Relaxed structures: Nb(110) on HfO2(001) (tetragonal zirconia structure)

The metal film is strained to fit the substrate, and the learned potential PET-MAD placed it. DFT then relaxed the substrate's upper half and the film's two nearest planes, with the rest of the film rigid.

The substrate's slab alone (24 Hf and 48 O atoms), relaxed in r2SCAN+rVV10:
72
Lattice="3.5686 7.1372 0 -7.1372 7.1372 0 0 0 29.5007" pbc="T T F"
O -1.844 3.571 5.5
O 1.724 3.571 5.5
O -5.413 7.14 5.5
O -1.844 7.14 5.5
O 1.724 7.14 5.5
O -1.844 10.708 5.5
Hf -0.062 3.571 6.44
Hf -3.631 7.139 6.44
Hf -0.063 7.139 6.44
Hf 3.506 7.139 6.44
Hf -3.631 10.708 6.44
Hf -0.062 10.708 6.44
O -0.059 1.786 7.373
O -3.628 5.355 7.373
O -0.059 5.355 7.373
O -3.628 8.924 7.373
O -0.059 8.924 7.373
O -3.628 12.492 7.373
O -1.828 3.57 8.092
O 1.741 3.57 8.092
O -5.396 7.139 8.092
O -1.828 7.139 8.092
O 1.741 7.139 8.092
O -1.828 10.707 8.092
Hf -1.78 1.786 9.068
Hf -5.349 5.355 9.068
Hf -1.78 5.355 9.068
Hf 1.788 5.355 9.068
Hf -5.349 8.923 9.068
Hf -1.78 8.923 9.068
O 0 1.784 10.091
O -3.569 5.353 10.091
O 0 5.353 10.091
O -3.569 8.921 10.091
O 0 8.921 10.091
O -3.569 12.49 10.091
O -1.762 3.567 10.713
O -5.332 7.14 10.711
O -1.763 7.139 10.712
O 1.807 7.14 10.713
O -5.331 10.701 10.71
O -1.762 10.702 10.713
Hf -3.567 3.577 11.693
Hf 0.003 3.576 11.692
Hf -3.568 7.13 11.691
Hf 0.001 7.13 11.691
Hf -3.569 10.712 11.693
Hf -3.566 14.267 11.695
O 0.195 1.786 12.627
O -3.167 5.354 12.62
O 0.41 5.354 12.616
O -3.371 8.92 12.629
O 0.199 8.922 12.628
O -3.161 12.489 12.618
O -1.402 3.574 13.474
O -4.978 7.136 13.47
O -1.398 7.132 13.472
O 2.171 7.134 13.478
O -4.973 10.707 13.467
O -1.403 10.706 13.474
Hf -1.1 1.787 14.386
Hf -1.794 5.354 14.357
Hf 1.776 5.351 14.357
Hf -4.668 8.921 14.383
Hf -1.097 8.92 14.386
Hf -1.792 12.489 14.354
O 0.654 1.788 15.298
O 0.031 5.349 15.282
O -3.54 5.359 15.285
O -2.913 8.908 15.298
O 0.655 8.924 15.3
O -3.539 12.478 15.284

The substrate's slab alone (24 Hf and 48 O atoms), relaxed in r2SCAN+rVV10:
72
Lattice="3.5686 7.1372 0 -7.1372 7.1372 0 0 0 29.5007" pbc="T T F"
O -1.844 3.571 5.5
O 1.724 3.571 5.5
O -5.413 7.14 5.5
O -1.844 7.14 5.5
O 1.724 7.14 5.5
O -1.844 10.708 5.5
Hf -0.062 3.571 6.44
Hf -3.631 7.139 6.44
Hf -0.063 7.139 6.44
Hf 3.506 7.139 6.44
Hf -3.631 10.708 6.44
Hf -0.062 10.708 6.44
O -0.059 1.786 7.373
O -3.628 5.355 7.373
O -0.059 5.355 7.373
O -3.628 8.924 7.373
O -0.059 8.924 7.373
O -3.628 12.492 7.373
O -1.828 3.57 8.092
O 1.741 3.57 8.092
O -5.396 7.139 8.092
O -1.828 7.139 8.092
O 1.741 7.139 8.092
O -1.828 10.707 8.092
Hf -1.78 1.786 9.068
Hf -5.349 5.355 9.068
Hf -1.78 5.355 9.068
Hf 1.788 5.355 9.068
Hf -5.349 8.923 9.068
Hf -1.78 8.923 9.068
O 0 1.784 10.091
O -3.569 5.353 10.091
O 0 5.353 10.091
O -3.569 8.921 10.091
O 0 8.921 10.091
O -3.569 12.49 10.091
O -1.785 3.568 10.707
O 1.784 3.568 10.707
O -5.353 7.136 10.707
O -1.785 7.136 10.707
O 1.784 7.136 10.707
O -1.785 10.705 10.707
Hf 0.002 3.564 11.695
Hf -3.566 7.133 11.695
Hf 0.002 7.133 11.695
Hf -3.566 10.701 11.695
Hf 0.002 10.701 11.695
Hf -3.566 14.27 11.695
O -0.025 1.78 12.659
O -3.594 5.348 12.659
O -0.025 5.348 12.659
O -3.594 8.917 12.659
O -0.025 8.917 12.659
O -3.594 12.486 12.659
O -1.825 3.564 13.403
O 1.744 3.564 13.403
O -5.393 7.132 13.403
O -1.825 7.132 13.403
O 1.744 7.132 13.403
O -1.824 10.701 13.403
Hf -1.835 5.348 14.329
Hf 1.733 5.348 14.329
Hf -5.404 8.917 14.329
Hf -1.835 8.917 14.329
Hf 1.733 8.917 14.329
Hf -1.835 12.485 14.329
O -0.048 1.779 15.264
O -3.616 5.348 15.264
O -0.048 5.348 15.264
O -3.616 8.917 15.264
O -0.048 8.917 15.264
O -3.616 12.485 15.264

The strained film alone (40 Nb atoms), relaxed in r2SCAN+rVV10:
40
Lattice="3.5686 7.1372 0 -7.1372 7.1372 0 0 0 29.5007" pbc="T T F"
Nb -0.946 1.986 17.47
Nb -0.589 4.841 17.47
Nb -3.087 6.268 17.47
Nb 2.266 6.268 17.47
Nb -5.585 7.696 17.47
Nb -0.232 7.696 17.47
Nb -2.73 9.123 17.47
Nb -5.228 10.55 17.47
Nb 0.124 10.55 17.47
Nb -2.374 11.978 17.47
Nb 0.482 2.698 19.71
Nb -2.016 4.126 19.71
Nb -4.514 5.553 19.71
Nb 0.839 5.553 19.71
Nb -1.659 6.98 19.71
Nb -4.157 8.408 19.71
Nb 1.195 8.408 19.71
Nb -1.303 9.835 19.71
Nb -3.801 11.263 19.71
Nb -3.444 14.118 19.71
Nb -0.944 1.984 22.045
Nb -0.587 4.839 22.045
Nb -3.085 6.267 22.045
Nb 2.268 6.267 22.045
Nb -5.583 7.694 22.045
Nb -0.23 7.694 22.045
Nb -2.728 9.122 22.045
Nb -5.226 10.549 22.045
Nb 0.127 10.549 22.045
Nb -2.371 11.977 22.045
Nb 0.484 2.698 24.375
Nb -2.014 4.126 24.375
Nb -4.512 5.553 24.375
Nb 0.841 5.553 24.375
Nb -1.657 6.98 24.375
Nb -4.155 8.408 24.375
Nb 1.197 8.408 24.375
Nb -1.301 9.835 24.375
Nb -3.799 11.263 24.375
Nb -3.442 14.118 24.375
